Relaxed structures: P-3m1 BaMg2P2(10-11) on P63mc BeO(10-10)

2 cells of BaMg2P2(10-11) on 6 of BeO(10-10), with [1-210] along [0001]; the film is strained by +0.4% and −4.7% in the plane and +0.8% along its normal. The learned potential PET-MAD placed the film on the substrate, for up to three pairs of terminations. DFT then relaxed up to 6 Å on each side of the interface, with the rest of the substrate held and the rest of the film rigid, and the same atoms of each slab alone.

The interface (14 Ba, 84 Be, 28 Mg, 84 O and 28 P atoms), relaxed in r2SCAN+rVV10:
238
Lattice="0 4.3662 0 -16.1321 0 0 0 0 51.84" pbc="T T F"
O -13.445 2.743 6.705
O -10.756 2.743 6.705
O -8.067 2.743 6.705
O -5.379 2.743 6.705
O -2.69 2.743 6.705
O -0.001 2.743 6.705
Be -13.445 4.226 6.928
Be -10.756 4.226 6.928
Be -8.068 4.226 6.928
Be -5.379 4.226 6.928
Be -2.69 4.226 6.928
Be -0.002 4.226 6.928
Be -14.789 2.197 7.339
Be -12.1 2.197 7.339
Be -9.411 2.197 7.339
Be -6.723 2.197 7.339
Be -4.034 2.197 7.339
Be -1.345 2.197 7.339
O -14.79 0.538 7.405
O -12.101 0.538 7.405
O -9.412 0.538 7.405
O -6.724 0.538 7.405
O -4.035 0.538 7.405
O -1.346 0.538 7.405
O -14.789 2.722 8.997
O -12.1 2.722 8.997
O -9.412 2.722 8.997
O -6.723 2.722 8.997
O -4.034 2.722 8.997
O -1.345 2.722 8.997
Be -14.788 4.351 9.028
Be -12.099 4.351 9.028
Be -9.41 4.351 9.028
Be -6.722 4.351 9.028
Be -4.033 4.351 9.028
Be -1.344 4.351 9.028
Be -13.444 2.193 9.749
Be -10.755 2.193 9.749
Be -8.066 2.193 9.749
Be -5.378 2.193 9.749
Be -2.689 2.193 9.749
Be -0.001 2.193 9.749
O -13.444 0.537 9.756
O -10.755 0.537 9.756
O -8.066 0.537 9.756
O -5.377 0.537 9.756
O -2.689 0.537 9.756
O 0 0.537 9.756
Be -13.444 0 11.31
Be -10.755 0 11.31
Be -8.066 0 11.31
Be -5.377 0 11.31
Be -2.689 0 11.31
Be 0 0 11.31
O -13.444 2.716 11.31
O -10.755 2.716 11.31
O -8.066 2.716 11.31
O -5.377 2.716 11.31
O -2.689 2.716 11.31
O 0 2.716 11.31
O -14.788 0.533 12.087
O -12.099 0.533 12.087
O -9.41 0.533 12.087
O -6.722 0.533 12.087
O -4.033 0.533 12.087
O -1.344 0.533 12.087
Be -14.788 2.183 12.087
Be -12.099 2.183 12.087
Be -9.41 2.183 12.087
Be -6.722 2.183 12.087
Be -4.033 2.183 12.087
Be -1.344 2.183 12.087
Be -14.788 0 13.639
Be -12.099 0 13.639
Be -9.41 0 13.639
Be -6.722 0 13.639
Be -4.033 0 13.639
Be -1.344 0 13.639
O -14.788 2.716 13.639
O -12.099 2.716 13.639
O -9.41 2.716 13.639
O -6.722 2.716 13.639
O -4.033 2.716 13.639
O -1.344 2.716 13.639
O -13.443 0.533 14.415
O -10.755 0.533 14.415
O -8.066 0.533 14.415
O -5.377 0.533 14.415
O -2.689 0.533 14.415
O 0 0.533 14.415
Be -13.443 2.183 14.415
Be -10.755 2.183 14.415
Be -8.066 2.183 14.415
Be -5.377 2.183 14.415
Be -2.689 2.183 14.415
Be 0 2.183 14.415
Be -13.443 0 15.967
Be -10.755 0 15.967
Be -8.066 0 15.967
Be -5.377 0 15.967
Be -2.689 0 15.967
Be 0 0 15.967
O -13.443 2.716 15.967
O -10.755 2.716 15.967
O -8.066 2.716 15.967
O -5.377 2.716 15.967
O -2.689 2.716 15.967
O 0 2.716 15.967
O -14.788 0.533 16.744
O -12.099 0.533 16.744
O -9.41 0.533 16.744
O -6.722 0.533 16.744
O -4.033 0.533 16.744
O -1.344 0.533 16.744
Be -14.788 2.183 16.744
Be -12.099 2.183 16.744
Be -9.41 2.183 16.744
Be -6.722 2.183 16.744
Be -4.033 2.183 16.744
Be -1.344 2.183 16.744
Be -14.788 0.021 18.317
Be -12.107 0.029 18.299
Be -9.413 0.011 18.3
O -14.786 2.728 18.307
O -12.1 2.741 18.296
O -9.41 2.722 18.301
O -6.713 2.698 18.314
O -4.034 2.695 18.313
O -1.354 2.71 18.3
Be -4.038 4.348 18.293
Be -6.723 4.356 18.309
Be -1.334 4.364 18.294
O -2.684 0.506 19.032
O -10.759 0.563 19.04
Be -8.068 2.165 19.03
Be -0.014 2.177 19.033
O -8.073 0.529 19.075
O -5.378 0.493 19.062
O -0.005 0.543 19.075
O -13.44 0.571 19.071
Be -5.353 2.13 19.084
Be -2.7 2.144 19.079
Be -13.422 2.207 19.061
Be -10.771 2.201 19.061
Be -10.782 0.07 20.622
O -0.019 2.73 20.638
O -10.741 2.788 20.635
Be -2.692 4.315 20.569
Be -0.009 0.014 20.742
Be -13.42 0.096 20.715
O -5.373 2.624 20.709
O -8.053 2.704 20.658
O -2.681 2.654 20.685
O -13.448 2.807 20.662
Be -5.357 4.281 20.673
Be -8.084 4.364 20.719
Be -6.725 1.974 21.143
Be -14.793 2.131 21.094
Be -1.338 2.041 21.246
Be -9.405 2.119 21.182
O -3.999 0.388 21.31
O -6.713 0.481 21.362
O -1.393 0.514 21.371
O -14.787 0.639 21.366
O -9.462 0.597 21.355
O -12.068 0.69 21.356
Be -12.098 2.266 21.427
Be -4.024 1.945 21.522
Mg -2.629 4.084 23.122
Mg -10.678 0.836 23.213
P -11.902 3.071 23.823
P -3.848 1.857 23.876
Ba -6.244 3.791 23.98
Ba -14.271 1.08 24.078
P -0.445 3.457 24.319
P -8.496 1.39 24.433
Mg -1.613 1.439 25.183
Mg -9.672 3.422 25.219
Mg -4.391 1.471 26.495
Mg -12.437 3.393 26.498
P -13.638 1.254 27.281
P -5.572 3.613 27.272
Ba -7.866 1.369 27.537
Ba -15.943 3.494 27.513
P -2.138 1.334 27.728
P -10.21 3.527 27.749
Mg -11.383 1.339 28.505
Mg -3.317 3.522 28.505
Mg -14.073 1.348 29.928
Mg -6.007 3.531 29.928
P -7.187 1.343 30.72
P -15.253 3.526 30.72
Ba -1.428 1.34 30.915
Ba -9.494 3.523 30.915
P -11.8 1.341 31.114
P -3.734 3.524 31.114
Mg -4.915 1.339 31.907
Mg -12.981 3.522 31.907
Mg -7.606 1.348 33.33
Mg -15.672 3.531 33.33
P -0.719 1.343 34.121
P -8.785 3.526 34.121
Ba -11.092 1.34 34.316
Ba -3.026 3.523 34.316
P -5.332 1.341 34.515
P -13.399 3.524 34.515
Mg -14.58 1.339 35.308
Mg -6.513 3.522 35.308
Mg -1.138 1.348 36.731
Mg -9.204 3.531 36.731
P -10.383 1.343 37.523
P -2.317 3.526 37.523
Ba -4.624 1.34 37.718
Ba -12.69 3.523 37.718
P -14.997 1.341 37.917
P -6.931 3.524 37.917
Mg -8.112 1.339 38.71
Mg -0.046 3.522 38.71
Mg -10.802 1.348 40.133
Mg -2.736 3.531 40.133
P -3.922 1.346 40.873
P -11.988 3.529 40.873
Ba -14.318 1.343 41.084
Ba -6.252 3.526 41.084
P -8.546 1.345 41.378
P -0.48 3.528 41.378
Mg -1.672 1.344 42.134
Mg -9.738 3.527 42.134
Mg -4.448 1.346 43.407
Mg -12.514 3.529 43.407
P -13.667 1.345 44.212
P -5.601 3.528 44.212
Ba -7.828 1.344 44.661
P -2.137 1.345 44.741
Ba -15.894 3.527 44.661
P -10.203 3.528 44.741
Mg -11.395 1.345 45.138
Mg -3.328 3.528 45.138

The strained slab of P-3m1 BaMg2P2(10-11) alone (14 Ba, 28 Mg and 28 P atoms), relaxed in r2SCAN+rVV10:
70
Lattice="0 4.3662 0 -16.1321 0 0 0 0 35.84" pbc="T T F"
Mg -10.814 1.346 7.1
Mg -2.746 3.53 7.1
P -3.935 1.345 7.501
P -12.002 3.528 7.501
Ba -14.375 1.343 7.569
Ba -6.308 3.527 7.568
P -8.534 1.344 8.026
P -0.469 3.527 8.027
Mg -1.623 1.345 8.832
Mg -9.69 3.528 8.831
Mg -4.399 1.342 10.109
Mg -12.465 3.525 10.109
P -13.657 1.342 10.865
P -5.591 3.526 10.865
Ba -7.883 1.342 11.156
Ba -15.95 3.525 11.157
P -2.147 1.341 11.368
P -10.213 3.524 11.368
Mg -11.399 1.34 12.107
Mg -3.332 3.523 12.107
Mg -14.089 1.349 13.53
Mg -6.023 3.532 13.53
P -7.202 1.344 14.322
P -15.268 3.527 14.322
Ba -1.443 1.341 14.517
Ba -9.509 3.524 14.517
P -11.816 1.342 14.716
P -3.75 3.525 14.716
Mg -4.931 1.34 15.509
Mg -12.997 3.523 15.509
Mg -7.621 1.349 16.932
Mg -15.687 3.532 16.932
P -0.735 1.344 17.724
P -8.801 3.527 17.724
Ba -11.108 1.341 17.918
Ba -3.042 3.524 17.918
P -5.348 1.342 18.118
P -13.414 3.525 18.118
Mg -14.595 1.34 18.911
Mg -6.529 3.523 18.911
Mg -1.153 1.349 20.333
Mg -9.219 3.532 20.333
P -10.399 1.344 21.125
P -2.333 3.527 21.125
Ba -4.64 1.341 21.32
Ba -12.706 3.524 21.32
P -15.012 1.342 21.519
P -6.946 3.525 21.519
Mg -8.127 1.34 22.312
Mg -0.061 3.523 22.312
Mg -10.818 1.349 23.735
Mg -2.751 3.532 23.735
P -3.938 1.347 24.475
P -12.004 3.53 24.475
Ba -14.333 1.345 24.686
Ba -6.267 3.528 24.686
P -8.562 1.346 24.981
P -0.495 3.529 24.981
Mg -1.687 1.345 25.736
Mg -9.753 3.529 25.736
Mg -4.464 1.347 27.009
Mg -12.53 3.53 27.009
P -13.683 1.346 27.814
P -5.617 3.53 27.814
Ba -7.843 1.345 28.264
P -2.152 1.346 28.343
Ba -15.909 3.528 28.264
P -10.218 3.529 28.343
Mg -11.41 1.346 28.74
Mg -3.344 3.529 28.74
